Relaxed structures from a DFT study of Ta on Mo's site beside an adatom of H in free-standing monolayer 2H-MoS2

They can include metastable forms and reference structures, such as a clean host or a free molecule. Learned potentials proposed many of the starting structures, and made any amorphous part.

A slab (HMo35S72Ta, charge +2), relaxed in r2SCAN+rVV10:
109
Lattice="19.0338 0 0 -9.5169 16.4837 0 0 0 19" pbc="T T F"
S 3.179 1.834 7.313
S 6.351 1.832 7.305
S 9.517 1.83 7.306
S 12.68 1.831 7.316
S 15.842 1.838 7.32
S 0.004 1.877 7.296
S -1.596 4.593 7.312
S 1.593 4.599 7.307
S 4.762 4.582 7.304
S 7.931 4.578 7.304
S 11.099 4.577 7.307
S 14.266 4.581 7.309
S -3.175 7.33 7.305
S 0 7.334 7.304
S 3.174 7.334 7.302
S 6.345 7.325 7.304
S 9.515 7.322 7.305
S 12.686 7.323 7.305
S -4.755 10.067 7.304
S -1.584 10.074 7.304
S 1.588 10.077 7.305
S 4.754 10.067 7.305
S 7.926 10.065 7.313
S 11.101 10.063 7.308
S -6.338 12.805 7.312
S -3.164 12.816 7.305
S 0.004 12.819 7.306
S 3.171 12.819 7.312
S 6.333 12.797 7.316
S 9.514 12.799 7.318
S -7.89 15.549 7.295
S -4.737 15.563 7.308
S -1.578 15.564 7.304
S 1.58 15.567 7.308
S 4.732 15.569 7.319
S 7.896 15.548 7.377
Ta 0.054 0.027 8.86
Mo 6.358 0 8.858
Mo 12.668 -0.001 8.873
Mo 15.788 0.024 8.885
Mo 4.762 2.747 8.857
Mo 7.934 2.748 8.858
Mo 11.093 2.749 8.864
Mo -1.599 2.768 8.864
Mo 1.597 2.778 8.861
Mo 14.264 2.754 8.871
Mo 0 5.505 8.859
Mo 3.181 5.507 8.857
Mo 6.345 5.496 8.857
Mo 9.514 5.491 8.859
Mo 12.684 5.496 8.861
Mo 15.851 5.505 8.861
Mo -1.584 8.245 8.858
Mo 1.585 8.248 8.858
Mo 4.756 8.239 8.859
Mo 7.93 8.232 8.862
Mo 11.1 8.235 8.86
Mo 14.275 8.24 8.859
Mo -6.338 10.975 8.86
Mo -3.17 10.987 8.858
Mo 0.001 10.988 8.859
Mo 3.172 10.985 8.863
Mo 6.332 10.97 8.87
Mo 9.518 10.972 8.869
Mo -4.749 13.728 8.859
Mo -1.579 13.733 8.859
Mo 1.582 13.736 8.864
Mo 4.752 13.73 8.871
Mo 7.917 13.661 8.884
Mo 11.11 13.714 8.864
Mo -6.31 16.48 8.861
Mo -0.002 16.481 8.862
S 3.183 1.837 10.406
S 6.35 1.833 10.409
S 9.511 1.831 10.416
S 12.672 1.838 10.422
S 0.008 1.884 10.429
S 15.843 1.859 10.427
S -1.593 4.597 10.41
S 1.595 4.602 10.409
S 4.762 4.582 10.408
S 7.929 4.578 10.412
S 11.097 4.581 10.415
S 14.266 4.591 10.418
S -3.173 7.333 10.413
S 0 7.334 10.412
S 3.172 7.332 10.412
S 6.343 7.321 10.413
S 9.515 7.319 10.415
S 12.687 7.325 10.413
S -4.753 10.068 10.413
S -1.584 10.074 10.412
S 1.584 10.074 10.414
S 4.748 10.059 10.421
S 7.927 10.054 10.42
S 11.109 10.058 10.416
S -6.333 12.805 10.409
S -3.165 12.815 10.412
S 0 12.816 10.415
S 3.164 12.814 10.42
S 6.32 12.783 10.433
S 9.533 12.788 10.426
S -7.882 15.548 10.432
S 7.897 15.546 10.354
S -4.734 15.562 10.409
S -1.581 15.564 10.414
S 1.569 15.564 10.423
S 4.715 15.562 10.434
H 7.822 15.506 11.705

A slab (HMo35S72Ta, charge +2), relaxed in r2SCAN+rVV10:
109
Lattice="19.0338 0 0 -9.5169 16.4837 0 0 0 19" pbc="T T F"
S 0.001 1.849 7.742
S 6.351 1.83 7.736
S 9.516 1.83 7.724
S 12.689 1.834 7.726
S 15.867 1.829 7.741
S -1.587 4.59 7.733
S 1.598 4.581 7.737
S 4.763 4.576 7.732
S 7.934 4.58 7.724
S 11.107 4.577 7.723
S 14.274 4.578 7.726
S -3.171 7.33 7.724
S -0.001 7.328 7.726
S 3.175 7.33 7.723
S 6.35 7.324 7.724
S 9.518 7.323 7.724
S 12.69 7.328 7.724
S -4.759 10.073 7.729
S -1.589 10.08 7.726
S 1.586 10.073 7.723
S 4.757 10.069 7.723
S 7.936 10.072 7.732
S 11.108 10.069 7.736
S -3.18 12.825 7.74
S -0.007 12.821 7.725
S 3.17 12.821 7.725
S 6.349 12.81 7.736
S -1.586 15.569 7.729
S 1.584 15.565 7.724
S 4.748 15.563 7.732
S 7.916 15.559 7.742
S 3.183 1.83 7.759
S -6.352 12.819 7.758
S 9.524 12.813 7.758
S -7.89 15.545 7.785
S -4.76 15.575 7.758
Mo 3.203 0.028 9.336
Mo 6.358 0.001 9.295
Mo 12.681 0.006 9.279
Mo 11.098 2.744 9.277
Mo 14.281 2.744 9.283
Mo -1.595 2.778 9.294
Mo 1.601 2.76 9.302
Mo 4.777 2.75 9.298
Mo 7.939 2.756 9.282
Mo 0.009 5.498 9.284
Mo 3.18 5.51 9.283
Mo 6.347 5.493 9.28
Mo 9.525 5.49 9.277
Mo 12.69 5.501 9.277
Mo 15.852 5.499 9.28
Mo -4.752 8.239 9.28
Mo 1.583 8.242 9.277
Mo 4.765 8.239 9.277
Mo 7.933 8.241 9.28
Mo 11.1 8.231 9.282
Mo -1.586 8.252 9.278
Mo -6.338 10.978 9.295
Mo -3.176 10.986 9.286
Mo 0.004 10.987 9.278
Mo 3.171 10.993 9.277
Mo 6.335 10.975 9.283
Mo 9.524 10.972 9.298
Mo -4.754 13.734 9.305
Mo -1.585 13.742 9.285
Mo 1.578 13.731 9.278
Mo 4.759 13.727 9.283
Mo 7.928 13.718 9.302
Mo 11.094 13.696 9.336
Ta -9.505 16.477 9.311
Mo 0.006 16.48 9.28
Mo 6.313 16.476 9.294
S 6.367 1.838 10.846
S 9.521 1.831 10.833
S 12.684 1.835 10.832
S 15.853 1.836 10.838
S -1.592 4.605 10.837
S 1.599 4.601 10.842
S 4.768 4.592 10.84
S 7.938 4.584 10.834
S 11.107 4.577 10.83
S 14.27 4.582 10.832
S -3.17 7.33 10.833
S 0 7.334 10.833
S 3.175 7.337 10.834
S 6.348 7.324 10.833
S 9.516 7.318 10.834
S 12.691 7.323 10.834
S -4.75 10.06 10.843
S -1.583 10.076 10.835
S 1.587 10.073 10.831
S 4.751 10.066 10.833
S 7.924 10.059 10.84
S 11.109 10.052 10.846
S -3.163 12.815 10.845
S 0 12.817 10.834
S 3.166 12.817 10.832
S 6.332 12.8 10.841
S -1.57 15.568 10.842
S 1.584 15.564 10.832
S 4.733 15.561 10.837
S -0.001 1.896 10.868
S 3.196 1.868 10.868
S -6.325 12.781 10.864
S 9.497 12.783 10.868
S 7.875 15.537 10.867
S -4.714 15.571 10.864
S -7.758 15.47 11.008
H -8.965 16.176 11.277

A slab (HMo35S72Ta, charge +2, net moment 2 μB), relaxed in r2SCAN+rVV10:
109
Lattice="19.0338 0 0 -9.5169 16.4837 0 0 0 19" pbc="T T F"
S 6.349 1.834 7.74
S 9.523 1.831 7.742
S 1.59 4.601 7.74
S 4.763 4.58 7.739
S 7.931 4.576 7.739
S 11.102 4.574 7.743
S -3.174 7.326 7.739
S 0.001 7.33 7.74
S 3.175 7.331 7.739
S 6.345 7.326 7.739
S 9.516 7.322 7.74
S 12.688 7.32 7.74
S -4.756 10.07 7.738
S -1.584 10.074 7.738
S 1.59 10.078 7.74
S 4.76 10.073 7.749
S 11.1 10.069 7.746
S -3.169 12.82 7.741
S 0.008 12.823 7.742
S -4.738 15.56 7.74
S -1.578 15.567 7.741
S 3.169 1.831 7.758
S 12.69 1.826 7.762
S 15.853 1.812 7.793
S 0.001 1.86 7.763
S -1.594 4.582 7.753
S 14.274 4.569 7.753
S 7.924 10.068 7.753
S -6.349 12.812 7.755
S 3.18 12.823 7.758
S 6.344 12.815 7.78
S 9.503 12.815 7.778
S 7.891 15.541 7.813
S -7.914 15.561 7.765
S 1.593 15.571 7.754
S 4.765 15.577 7.797
Mo 6.355 0.002 9.296
Mo 9.517 0.003 9.302
Mo 12.673 0.004 9.329
Ta 19.023 0.012 9.342
Mo 4.761 2.749 9.298
Mo 7.933 2.746 9.296
Mo 11.099 2.747 9.307
Mo -1.597 2.768 9.324
Mo 1.601 2.798 9.311
Mo 14.263 2.752 9.326
Mo -3.176 5.503 9.303
Mo 0 5.504 9.301
Mo 3.179 5.502 9.296
Mo 6.347 5.495 9.294
Mo 9.517 5.493 9.296
Mo 12.683 5.494 9.3
Mo -4.756 8.242 9.295
Mo -1.588 8.244 9.294
Mo 1.588 8.245 9.295
Mo 4.76 8.24 9.298
Mo 7.927 8.233 9.3
Mo 11.104 8.232 9.296
Mo -3.169 10.985 9.294
Mo 0.003 10.991 9.295
Mo 3.169 10.984 9.305
Mo 6.339 10.972 9.32
Mo 9.516 10.972 9.312
Mo 12.694 10.977 9.3
Mo -4.752 13.733 9.301
Mo -1.582 13.734 9.296
Mo 1.586 13.734 9.308
Mo 4.754 13.727 9.332
Mo 11.108 13.716 9.321
Mo -6.298 16.47 9.308
Mo 15.844 0.002 9.376
Mo 7.916 13.69 9.361
S -1.585 10.073 10.849
S 3.182 1.837 10.852
S 6.351 1.835 10.852
S 9.512 1.833 10.859
S 12.669 1.841 10.879
S 0.016 1.894 10.891
S 15.851 1.884 10.89
S -1.591 4.607 10.865
S 1.596 4.615 10.863
S 4.766 4.583 10.851
S 7.93 4.577 10.85
S 11.097 4.583 10.857
S 14.268 4.596 10.864
S -3.173 7.336 10.854
S 0.001 7.336 10.851
S 3.172 7.33 10.852
S 6.344 7.32 10.855
S 9.518 7.318 10.853
S 12.689 7.324 10.852
S 7.929 10.049 10.866
S -4.751 10.067 10.852
S 1.581 10.072 10.855
S 4.748 10.056 10.864
S 11.111 10.056 10.857
S -6.33 12.802 10.86
S -3.165 12.816 10.851
S -0.002 12.816 10.856
S 3.156 12.805 10.871
S 6.321 12.781 10.896
S 9.537 12.771 10.883
S 4.692 15.543 10.903
S -7.872 15.555 10.884
S -4.726 15.559 10.861
S -1.583 15.565 10.853
S 1.564 15.565 10.869
S 8.052 15.453 11.049
H 6.765 16.028 11.262

A slab (HMo35S72Ta, charge +1, net moment 1 μB), relaxed in r2SCAN+rVV10:
109
Lattice="19.0338 0 0 -9.5169 16.4837 0 0 0 19" pbc="T T F"
S 3.182 1.836 7.32
S 6.351 1.831 7.312
S 9.515 1.831 7.312
S 12.681 1.832 7.322
S 15.846 1.838 7.326
S 0.004 1.877 7.301
S -1.593 4.595 7.316
S 1.595 4.596 7.313
S 4.761 4.582 7.312
S 7.931 4.579 7.311
S 11.1 4.577 7.313
S 14.267 4.582 7.315
S -3.173 7.33 7.311
S 0.001 7.332 7.31
S 3.174 7.333 7.309
S 6.345 7.324 7.312
S 9.514 7.322 7.312
S 12.687 7.325 7.312
S -4.756 10.069 7.31
S -1.583 10.075 7.309
S 1.588 10.075 7.311
S 4.755 10.067 7.314
S 7.927 10.065 7.321
S 11.103 10.064 7.316
S -6.337 12.808 7.318
S -3.165 12.816 7.311
S 0.003 12.819 7.311
S 3.172 12.819 7.318
S 6.336 12.798 7.321
S 9.516 12.799 7.324
S -7.886 15.546 7.298
S -4.74 15.564 7.315
S -1.579 15.565 7.31
S 1.58 15.566 7.315
S 4.732 15.567 7.323
S 7.9 15.551 7.375
Ta 0.066 0.023 8.868
Mo 3.205 0.004 8.872
Mo 12.67 -0.001 8.88
Mo 15.787 0.021 8.891
Mo 4.768 2.748 8.868
Mo 11.093 2.748 8.872
Mo -1.598 2.774 8.873
Mo 1.595 2.772 8.87
Mo 7.933 2.75 8.867
Mo 14.267 2.755 8.878
Mo 0.004 5.504 8.868
Mo 3.179 5.509 8.867
Mo 6.344 5.493 8.867
Mo 9.516 5.492 8.868
Mo 12.684 5.498 8.869
Mo 15.851 5.503 8.869
Mo -4.757 8.24 8.867
Mo -1.585 8.248 8.865
Mo 1.585 8.245 8.866
Mo 4.758 8.238 8.869
Mo 7.93 8.235 8.871
Mo 11.1 8.234 8.869
Mo -6.337 10.979 8.869
Mo -3.17 10.985 8.866
Mo 0.003 10.988 8.866
Mo 3.171 10.986 8.871
Mo 6.332 10.971 8.879
Mo 9.521 10.972 8.878
Mo -4.746 13.728 8.868
Mo -1.581 13.736 8.867
Mo 1.581 13.734 8.871
Mo 4.755 13.73 8.879
Mo 7.92 13.664 8.891
Mo 11.108 13.711 8.875
Mo -3.161 16.481 8.867
Mo -0.001 16.481 8.869
S 3.186 1.839 10.42
S 6.351 1.831 10.422
S 9.511 1.831 10.425
S 12.674 1.838 10.431
S 0.007 1.883 10.441
S 15.846 1.858 10.434
S -1.591 4.6 10.422
S 1.596 4.599 10.422
S 4.761 4.582 10.421
S 7.93 4.579 10.423
S 11.098 4.58 10.425
S 14.266 4.591 10.427
S -3.172 7.333 10.423
S 0 7.334 10.422
S 3.172 7.332 10.424
S 6.343 7.32 10.425
S 9.516 7.319 10.426
S 12.689 7.326 10.424
S -4.753 10.068 10.424
S -1.584 10.074 10.422
S 1.584 10.072 10.424
S 4.747 10.059 10.431
S 7.928 10.056 10.431
S 11.111 10.058 10.427
S -6.332 12.806 10.423
S -3.164 12.815 10.422
S -0.001 12.816 10.424
S 3.164 12.814 10.428
S 6.322 12.785 10.443
S 9.533 12.788 10.438
S -7.879 15.546 10.447
S 7.903 15.55 10.352
S -4.736 15.563 10.422
S -1.581 15.564 10.425
S 1.57 15.563 10.431
S 4.715 15.56 10.444
H 7.822 15.513 11.702

A slab (HMo35S72Ta, charge +1, net moment 1 μB), relaxed in r2SCAN+rVV10:
109
Lattice="19.0338 0 0 -9.5169 16.4837 0 0 0 19" pbc="T T F"
S 0 1.849 7.747
S 6.349 1.831 7.743
S 9.516 1.83 7.732
S 12.689 1.833 7.733
S 15.865 1.83 7.748
S -1.588 4.589 7.739
S 1.596 4.581 7.743
S 4.762 4.576 7.74
S 7.934 4.579 7.732
S 11.106 4.577 7.731
S 14.274 4.578 7.733
S -3.171 7.33 7.731
S 0 7.328 7.733
S 3.174 7.329 7.731
S 6.348 7.324 7.731
S 9.518 7.323 7.732
S 12.69 7.327 7.732
S -4.759 10.074 7.737
S -1.59 10.079 7.733
S 1.585 10.074 7.73
S 4.757 10.07 7.73
S 7.935 10.071 7.74
S 11.106 10.07 7.743
S -3.182 12.826 7.747
S -0.007 12.821 7.733
S 3.171 12.82 7.732
S 6.348 12.811 7.743
S -1.587 15.568 7.737
S 1.583 15.565 7.731
S 4.749 15.564 7.738
S 7.916 15.559 7.747
S 3.182 1.829 7.765
S -6.353 12.819 7.765
S 9.524 12.814 7.765
S -7.892 15.546 7.788
S -4.761 15.575 7.764
Mo 3.201 0.026 9.343
Mo 6.358 0.001 9.304
Mo 12.681 0.003 9.288
Mo 11.1 2.745 9.286
Mo 14.277 2.746 9.291
Mo -1.597 2.775 9.303
Mo 1.603 2.76 9.31
Mo 4.774 2.752 9.307
Mo 7.938 2.752 9.291
Mo 0.006 5.499 9.292
Mo 3.178 5.507 9.292
Mo 6.348 5.495 9.289
Mo 9.522 5.492 9.286
Mo 12.69 5.498 9.286
Mo 15.855 5.5 9.289
Mo -4.754 8.239 9.289
Mo -1.586 8.249 9.287
Mo 1.584 8.243 9.286
Mo 4.762 8.24 9.286
Mo 7.932 8.239 9.289
Mo 11.102 8.233 9.291
Mo -6.339 10.977 9.304
Mo -3.175 10.987 9.294
Mo 0.001 10.988 9.287
Mo 3.17 10.99 9.286
Mo 6.337 10.977 9.292
Mo 9.521 10.974 9.307
Mo -4.757 13.735 9.314
Mo -1.586 13.739 9.294
Mo 1.58 13.732 9.287
Mo 4.757 13.729 9.292
Mo 7.928 13.715 9.31
Mo 11.095 13.698 9.343
Ta -9.508 16.479 9.316
Mo 0.004 16.481 9.289
Mo 6.315 16.479 9.302
S 9.521 1.831 10.844
S 12.684 1.833 10.843
S 15.852 1.837 10.849
S -1.593 4.603 10.848
S 4.767 4.592 10.85
S 7.937 4.583 10.845
S 11.106 4.577 10.841
S 14.271 4.582 10.843
S -3.17 7.33 10.843
S 0 7.334 10.843
S 3.174 7.335 10.844
S 6.347 7.325 10.843
S 9.517 7.319 10.845
S 12.691 7.322 10.844
S -1.583 10.075 10.845
S 1.586 10.073 10.841
S 4.751 10.067 10.844
S 7.923 10.059 10.85
S 0 12.817 10.845
S 3.166 12.817 10.843
S 1.584 15.564 10.843
S 4.734 15.561 10.848
S 6.365 1.838 10.856
S -0.001 1.895 10.877
S 3.194 1.866 10.877
S 1.597 4.6 10.852
S -4.75 10.061 10.852
S 11.108 10.053 10.856
S -6.326 12.782 10.874
S -3.164 12.816 10.856
S 6.331 12.801 10.852
S 9.497 12.784 10.877
S 7.875 15.537 10.877
S -4.715 15.572 10.874
S -1.571 15.567 10.852
S -7.763 15.472 11.013
H -8.977 16.177 11.27

A slab (HMo35S72Ta, charge +1, net moment 1 μB), relaxed in r2SCAN+rVV10:
109
Lattice="19.0338 0 0 -9.5169 16.4837 0 0 0 19" pbc="T T F"
S 6.349 1.833 7.746
S 9.521 1.83 7.749
S 4.762 4.581 7.746
S 7.931 4.577 7.745
S 11.102 4.575 7.748
S -3.174 7.328 7.744
S 0 7.332 7.745
S 3.174 7.334 7.745
S 6.345 7.327 7.746
S 9.515 7.322 7.746
S 12.687 7.321 7.745
S -4.757 10.069 7.744
S -1.584 10.075 7.743
S 1.589 10.078 7.747
S -3.168 12.818 7.746
S 0.008 12.822 7.749
S -1.578 15.566 7.747
S 3.17 1.833 7.763
S 12.688 1.827 7.768
S 15.852 1.812 7.797
S -0.002 1.86 7.764
S -1.595 4.585 7.757
S 1.59 4.6 7.75
S 14.273 4.571 7.758
S 4.759 10.073 7.756
S 7.924 10.068 7.76
S 11.101 10.068 7.752
S -6.349 12.812 7.761
S 3.179 12.823 7.765
S 6.343 12.814 7.786
S 9.502 12.813 7.784
S 7.891 15.541 7.82
S -7.915 15.557 7.768
S -4.742 15.561 7.751
S 1.592 15.57 7.759
S 4.763 15.576 7.801
Ta -0.008 0.015 9.343
Mo 6.357 0.003 9.302
Mo 9.515 -0.001 9.308
Mo 12.674 0.002 9.334
Mo 4.758 2.748 9.303
Mo 7.934 2.745 9.302
Mo -1.595 2.767 9.328
Mo 1.6 2.791 9.316
Mo 11.098 2.75 9.312
Mo 14.261 2.751 9.331
Mo -3.177 5.507 9.308
Mo -0.004 5.506 9.306
Mo 3.181 5.504 9.302
Mo 6.346 5.497 9.301
Mo 9.514 5.491 9.302
Mo 12.685 5.494 9.305
Mo -1.586 8.245 9.3
Mo 1.587 8.249 9.301
Mo 4.757 8.239 9.305
Mo 7.93 8.232 9.307
Mo 11.103 8.236 9.302
Mo 14.274 8.24 9.3
Mo -6.337 10.976 9.306
Mo -3.169 10.988 9.3
Mo 0 10.989 9.302
Mo 3.171 10.984 9.312
Mo 6.337 10.975 9.327
Mo 9.515 10.969 9.319
Mo -4.753 13.728 9.306
Mo -1.58 13.732 9.302
Mo 1.585 13.736 9.314
Mo 4.752 13.726 9.339
Mo 11.107 13.719 9.327
Mo -6.307 16.473 9.313
Mo 15.841 0.004 9.378
Mo 7.918 13.686 9.367
S 3.182 1.839 10.857
S 6.35 1.834 10.857
S 9.511 1.832 10.864
S 12.668 1.842 10.883
S 0.011 1.892 10.895
S 15.851 1.884 10.894
S -1.591 4.607 10.869
S 1.595 4.612 10.863
S 4.764 4.583 10.857
S 7.929 4.578 10.857
S 11.097 4.584 10.863
S 14.267 4.597 10.868
S -3.173 7.336 10.86
S -0.001 7.337 10.858
S 3.171 7.332 10.859
S 6.344 7.32 10.861
S 9.518 7.318 10.86
S 12.688 7.325 10.858
S 7.929 10.049 10.873
S -4.751 10.066 10.859
S -1.586 10.073 10.857
S 1.58 10.072 10.862
S 4.747 10.056 10.872
S 11.112 10.055 10.864
S -6.33 12.802 10.866
S -3.164 12.814 10.859
S -0.003 12.815 10.863
S 3.155 12.806 10.878
S 6.321 12.78 10.903
S 9.537 12.77 10.889
S 4.691 15.543 10.908
S -7.876 15.554 10.888
S -4.73 15.56 10.862
S -1.583 15.564 10.859
S 1.564 15.564 10.875
S 8.05 15.455 11.048
H 6.754 16.018 11.257

A slab (HMo35S72Ta), relaxed in r2SCAN+rVV10:
109
Lattice="19.0338 0 0 -9.5169 16.4837 0 0 0 19" pbc="T T F"
S 3.179 1.835 7.324
S 6.348 1.831 7.318
S 9.516 1.831 7.32
S 12.683 1.831 7.328
S 15.849 1.842 7.33
S 0.006 1.877 7.3
S -1.591 4.589 7.322
S 1.593 4.592 7.318
S 4.76 4.581 7.318
S 7.93 4.578 7.319
S 11.1 4.578 7.321
S 14.27 4.582 7.324
S -3.173 7.329 7.317
S 0.001 7.33 7.317
S 3.173 7.33 7.317
S 6.344 7.324 7.32
S 9.515 7.323 7.321
S 12.688 7.325 7.32
S -4.755 10.07 7.317
S -1.584 10.074 7.316
S 1.587 10.074 7.317
S 4.755 10.067 7.321
S 7.928 10.067 7.328
S 11.104 10.066 7.323
S -6.337 12.81 7.322
S -3.168 12.818 7.317
S 0.001 12.819 7.317
S 3.171 12.819 7.324
S 6.337 12.802 7.325
S 9.521 12.803 7.33
S -7.888 15.549 7.3
S -4.743 15.566 7.318
S -1.582 15.565 7.317
S 1.58 15.567 7.321
S 4.739 15.569 7.325
S 7.907 15.553 7.364
Ta 0.059 0.033 8.874
Mo 3.201 0 8.878
Mo 9.514 -0.001 8.876
Mo 15.798 0.025 8.894
Mo 7.931 2.747 8.875
Mo 11.097 2.748 8.879
Mo 1.601 2.771 8.878
Mo 4.765 2.75 8.875
Mo 14.266 2.756 8.885
Mo 17.434 2.765 8.882
Mo -3.175 5.504 8.877
Mo 0.002 5.503 8.875
Mo 3.176 5.503 8.875
Mo 6.345 5.494 8.875
Mo 9.515 5.493 8.876
Mo 12.685 5.496 8.877
Mo -4.757 8.242 8.875
Mo -1.585 8.244 8.873
Mo 1.586 8.245 8.874
Mo 4.757 8.239 8.876
Mo 7.929 8.235 8.879
Mo 11.103 8.236 8.877
Mo -6.337 10.98 8.877
Mo -3.169 10.987 8.873
Mo 0.001 10.989 8.873
Mo 3.17 10.985 8.877
Mo 6.333 10.975 8.885
Mo 9.521 10.975 8.885
Mo -4.749 13.733 8.875
Mo -1.583 13.734 8.874
Mo 1.582 13.735 8.877
Mo 4.754 13.733 8.882
Mo 7.922 13.668 8.893
Mo 11.113 13.714 8.881
Mo -3.162 16.481 8.874
Mo 3.156 16.48 8.885
S 3.183 1.837 10.43
S 6.348 1.83 10.431
S 9.512 1.831 10.433
S 12.676 1.835 10.438
S 15.849 1.859 10.443
S -1.589 4.595 10.434
S 1.594 4.596 10.434
S 4.76 4.581 10.431
S 7.929 4.577 10.431
S 11.099 4.58 10.434
S 14.27 4.591 10.435
S -3.171 7.332 10.432
S 0.001 7.332 10.431
S 3.171 7.329 10.432
S 6.342 7.321 10.433
S 9.517 7.321 10.434
S 12.69 7.326 10.432
S -4.752 10.07 10.432
S -1.584 10.074 10.43
S 1.583 10.072 10.432
S 4.748 10.061 10.437
S 7.928 10.059 10.438
S 11.111 10.061 10.435
S -6.331 12.809 10.433
S -3.167 12.817 10.431
S -0.002 12.817 10.432
S 3.165 12.815 10.434
S 6.324 12.791 10.448
S 9.535 12.794 10.443
S -4.739 15.565 10.434
S -1.584 15.564 10.432
S 1.571 15.563 10.437
S 4.724 15.563 10.448
S 7.909 15.554 10.351
S 0.009 1.883 10.455
S -7.881 15.548 10.455
H 7.809 15.497 11.7

A slab (HMo35S72Ta), relaxed in r2SCAN+rVV10:
109
Lattice="19.0338 0 0 -9.5169 16.4837 0 0 0 19" pbc="T T F"
S 9.518 1.831 7.746
S 12.69 1.831 7.746
S 7.933 4.578 7.746
S 11.105 4.578 7.744
S 14.276 4.578 7.747
S -3.172 7.328 7.744
S 0 7.326 7.746
S 3.173 7.327 7.745
S 6.346 7.325 7.746
S 9.519 7.324 7.746
S 12.69 7.325 7.746
S -1.589 10.076 7.746
S 1.584 10.074 7.744
S 4.757 10.072 7.745
S -0.004 12.821 7.746
S 3.172 12.82 7.746
S 1.584 15.566 7.744
S 3.179 1.829 7.778
S 6.347 1.831 7.757
S 15.861 1.831 7.759
S 0.002 1.852 7.755
S -1.588 4.582 7.752
S 1.592 4.581 7.757
S 4.762 4.577 7.754
S -4.759 10.074 7.751
S 7.934 10.071 7.754
S 11.104 10.071 7.757
S -6.353 12.819 7.775
S -3.182 12.826 7.76
S 6.346 12.814 7.757
S 9.522 12.816 7.778
S -7.896 15.548 7.796
S -4.76 15.575 7.775
S -1.586 15.567 7.751
S 4.754 15.568 7.751
S 7.914 15.556 7.755
Mo 6.359 0.001 9.316
Mo 9.52 -0.001 9.303
Mo 15.841 0.003 9.317
Ta 19.03 0.002 9.329
Mo 7.937 2.749 9.305
Mo 11.104 2.747 9.301
Mo 14.271 2.749 9.306
Mo 1.605 2.763 9.325
Mo 4.769 2.753 9.32
Mo 17.434 2.763 9.317
Mo -3.174 5.501 9.303
Mo 0 5.5 9.307
Mo 3.177 5.503 9.307
Mo 6.349 5.496 9.304
Mo 9.52 5.493 9.301
Mo 12.69 5.494 9.301
Mo -4.757 8.24 9.303
Mo -1.587 8.244 9.301
Mo 1.586 8.244 9.301
Mo 4.758 8.242 9.301
Mo 7.931 8.237 9.304
Mo 11.105 8.236 9.305
Mo -3.172 10.988 9.308
Mo -0.001 10.99 9.301
Mo 3.17 10.988 9.301
Mo 6.339 10.981 9.307
Mo 9.517 10.977 9.32
Mo 12.695 10.976 9.317
Mo -4.759 13.737 9.327
Mo -1.585 13.736 9.308
Mo 1.583 13.735 9.301
Mo 4.753 13.733 9.307
Mo 7.927 13.712 9.325
Mo 3.166 16.481 9.303
Mo 3.201 0.019 9.354
Mo 11.099 13.702 9.354
S 6.362 1.837 10.87
S 9.523 1.831 10.859
S 12.685 1.831 10.859
S 15.848 1.838 10.868
S -0.002 1.898 10.897
S 3.192 1.862 10.891
S -1.594 4.596 10.865
S 1.593 4.6 10.869
S 4.767 4.592 10.865
S 7.936 4.581 10.859
S 11.105 4.577 10.857
S 14.273 4.582 10.859
S -3.171 7.329 10.859
S 0 7.332 10.859
S 3.173 7.334 10.86
S 6.345 7.326 10.859
S 9.518 7.32 10.859
S 12.692 7.321 10.859
S -4.75 10.061 10.866
S -1.583 10.073 10.859
S 1.584 10.074 10.857
S 4.752 10.069 10.86
S 7.923 10.059 10.865
S 11.106 10.055 10.87
S -6.327 12.784 10.888
S -3.165 12.816 10.869
S 0.002 12.818 10.859
S 3.166 12.817 10.858
S 6.329 12.804 10.868
S 9.499 12.788 10.891
S 7.873 15.536 10.896
S -4.716 15.571 10.888
S -1.571 15.566 10.865
S 1.584 15.565 10.859
S 4.739 15.565 10.865
S -7.771 15.476 11.016
H -8.991 16.196 11.256
